Relaxed structures: Fm-3m LuN(100) on Pm-3m Ca3SnO(100)

4 cells of LuN(100) on 2 of Ca3SnO(100), with [001] along [001]; the film is strained by +2.0% and +2.0% in the plane and −0.4% along its normal. The learned potential PET-MAD placed the film on the substrate, for up to three pairs of terminations. DFT then relaxed up to 6 Å on each side of the interface, with the rest of the substrate held and the rest of the film rigid, and the same atoms of each slab alone.

The interface (30 Ca, 40 Lu, 40 N, 10 O and 10 Sn atoms), relaxed in r2SCAN+rVV10:
130
Lattice="0 4.8088 0 -9.6175 0 0 0 0 60.48" pbc="T T F"
O -2.347 2.407 6.747
Ca -0.239 2.405 6.797
Ca -2.869 4.805 6.761
Sn -0.009 0.001 8.875
Ca -6.953 2.404 8.979
Ca -2.686 2.403 9.033
Sn -4.825 0 9.21
Ca -0.005 2.406 11.312
Ca -7.229 0.001 11.399
Ca -2.39 0.001 11.438
O -7.233 2.403 11.387
Ca -4.811 2.406 11.527
O -2.388 2.403 11.464
Sn -4.809 0 13.824
Sn 0 0 13.824
Ca -7.213 2.404 13.824
Ca -2.404 2.404 13.824
Ca -7.213 0 16.229
Ca -2.404 0 16.229
O -7.213 2.404 16.229
Ca -4.809 2.404 16.229
O -2.404 2.404 16.229
Ca 0 2.404 16.229
Sn -4.809 0 18.633
Sn 0 0 18.633
Ca -7.213 2.404 18.633
Ca -2.404 2.404 18.633
Ca -7.213 0 21.037
Ca -2.404 0 21.037
O -7.213 2.404 21.037
Ca -4.809 2.404 21.037
O -2.404 2.404 21.037
Ca 0 2.404 21.037
Sn -4.809 0 23.442
Sn 0 0 23.442
Ca -7.213 2.404 23.442
Ca -2.404 2.404 23.442
Ca -0.007 2.403 25.722
O -7.208 2.404 25.808
O -2.4 2.404 25.842
Ca -7.205 4.808 25.825
Ca -2.404 4.808 25.849
Ca -4.799 2.403 25.942
Sn -0.027 0 28.079
Ca -7.515 2.405 28.194
Ca -2.111 2.404 28.241
Sn -4.749 0.001 28.298
Ca -7.424 0.003 30.317
Ca -4.928 2.407 30.305
O -7.106 2.408 30.486
Lu -7.379 2.412 32.649
N -7.325 0.008 32.72
N -4.769 2.414 32.725
Lu -4.776 0.008 32.822
Lu -0.157 0.008 32.796
N -2.466 0.01 32.886
Lu -2.414 2.413 32.871
N -0.1 2.415 32.859
Lu -7.285 0.011 35.042
N -4.882 0.012 35.046
Lu -2.454 0.012 35.125
N -0.06 0.012 35.07
N -7.257 2.417 35.075
Lu -4.907 2.416 35.072
N -2.466 2.417 35.095
Lu -0.03 2.416 35.097
N -7.272 0.019 37.417
Lu -4.868 0.019 37.417
N -2.463 0.019 37.417
Lu -0.059 0.019 37.417
Lu -7.272 2.423 37.417
N -4.868 2.423 37.417
Lu -2.463 2.423 37.417
N -0.059 2.423 37.417
Lu -7.272 0.019 39.764
N -4.868 0.019 39.764
Lu -2.463 0.019 39.764
N -0.059 0.019 39.764
N -7.272 2.423 39.764
Lu -4.868 2.423 39.764
N -2.463 2.423 39.764
Lu -0.059 2.423 39.764
N -7.272 0.019 42.112
Lu -4.868 0.019 42.112
N -2.463 0.019 42.112
Lu -0.059 0.019 42.112
Lu -7.272 2.423 42.112
N -4.868 2.423 42.112
Lu -2.463 2.423 42.112
N -0.059 2.423 42.112
Lu -7.272 0.019 44.46
N -4.868 0.019 44.46
Lu -2.463 0.019 44.46
N -0.059 0.019 44.46
N -7.272 2.423 44.46
Lu -4.868 2.423 44.46
N -2.463 2.423 44.46
Lu -0.059 2.423 44.46
N -7.272 0.019 46.808
Lu -4.868 0.019 46.808
N -2.463 0.019 46.808
Lu -0.059 0.019 46.808
Lu -7.272 2.423 46.808
N -4.868 2.423 46.808
Lu -2.463 2.423 46.808
N -0.059 2.423 46.808
Lu -7.272 0.019 49.155
N -4.868 0.019 49.155
Lu -2.463 0.019 49.155
N -0.059 0.019 49.155
N -7.272 2.423 49.155
Lu -4.868 2.423 49.155
N -2.463 2.423 49.155
Lu -0.059 2.423 49.155
N -7.271 0.022 51.505
Lu -4.868 0.016 51.483
N -2.462 0.022 51.505
Lu -0.06 0.016 51.483
Lu -7.273 2.42 51.483
N -4.867 2.426 51.505
Lu -2.464 2.42 51.483
N -0.058 2.426 51.505
Lu -7.272 0.018 53.764
N -4.867 0.021 53.77
Lu -2.463 0.018 53.764
N -0.058 0.021 53.77
N -7.271 2.425 53.77
Lu -4.868 2.422 53.764
N -2.463 2.425 53.77
Lu -0.059 2.422 53.764

The strained slab of Fm-3m LuN(100) alone (40 Lu and 40 N atoms), relaxed in r2SCAN+rVV10:
80
Lattice="0 4.8088 0 -9.6175 0 0 0 0 34.56" pbc="T T F"
N -7.272 0.013 6.824
Lu -4.868 0.01 6.804
N -2.464 0.013 6.824
Lu -0.06 0.01 6.804
Lu -7.273 2.415 6.804
N -4.868 2.417 6.824
Lu -2.464 2.415 6.804
N -0.059 2.417 6.824
Lu -7.273 0.01 9.075
N -4.868 0.012 9.066
Lu -2.464 0.01 9.075
N -0.059 0.012 9.066
N -7.272 2.416 9.066
Lu -4.869 2.414 9.075
N -2.463 2.416 9.066
Lu -0.06 2.414 9.075
N -7.273 0.011 11.41
Lu -4.868 0.011 11.41
N -2.464 0.011 11.41
Lu -0.06 0.011 11.41
Lu -7.273 2.415 11.41
N -4.868 2.415 11.41
Lu -2.464 2.415 11.41
N -0.06 2.415 11.41
Lu -7.273 0.011 13.758
N -4.868 0.011 13.758
Lu -2.464 0.011 13.758
N -0.06 0.011 13.758
N -7.273 2.415 13.758
Lu -4.868 2.415 13.758
N -2.464 2.415 13.758
Lu -0.06 2.415 13.758
N -7.273 0.011 16.106
Lu -4.868 0.011 16.106
N -2.464 0.011 16.106
Lu -0.06 0.011 16.106
Lu -7.273 2.415 16.106
N -4.868 2.415 16.106
Lu -2.464 2.415 16.106
N -0.06 2.415 16.106
Lu -7.273 0.011 18.454
N -4.868 0.011 18.454
Lu -2.464 0.011 18.454
N -0.06 0.011 18.454
N -7.273 2.415 18.454
Lu -4.868 2.415 18.454
N -2.464 2.415 18.454
Lu -0.06 2.415 18.454
N -7.273 0.011 20.801
Lu -4.868 0.011 20.801
N -2.464 0.011 20.801
Lu -0.06 0.011 20.801
Lu -7.273 2.415 20.801
N -4.868 2.415 20.801
Lu -2.464 2.415 20.801
N -0.06 2.415 20.801
Lu -7.273 0.011 23.149
N -4.868 0.011 23.149
Lu -2.464 0.011 23.149
N -0.06 0.011 23.149
N -7.273 2.415 23.149
Lu -4.868 2.415 23.149
N -2.464 2.415 23.149
Lu -0.06 2.415 23.149
N -7.272 0.014 25.498
Lu -4.869 0.008 25.477
N -2.463 0.014 25.498
Lu -0.06 0.008 25.477
Lu -7.273 2.412 25.477
N -4.867 2.418 25.498
Lu -2.465 2.412 25.477
N -0.059 2.418 25.498
Lu -7.273 0.009 27.758
N -4.868 0.012 27.764
Lu -2.464 0.009 27.758
N -0.059 0.012 27.764
N -7.272 2.417 27.764
Lu -4.868 2.414 27.758
N -2.463 2.417 27.764
Lu -0.06 2.414 27.758
